Relaxed crystal structures

BeSb2 (I41/amd), relaxed in r2SCAN:
{"group": "I4_1/amd", "origin": 1, "cell": {"a": 4.237, "c": 17.46}, "sites": [["Be", "4a", 0, 0, 0], ["Sb", "8e", 0, 0, 0.3209]]}

MgBe2Sb2 (P-3m1), relaxed in r2SCAN:
{"group": "P-3m1", "cell": {"a": 4.094, "c": 6.983}, "sites": [["Mg", "1a", 0, 0, 0], ["Be", "2d", "1/3", "2/3", 0.6221], ["Sb", "2d", "1/3", "2/3", 0.2597]]}
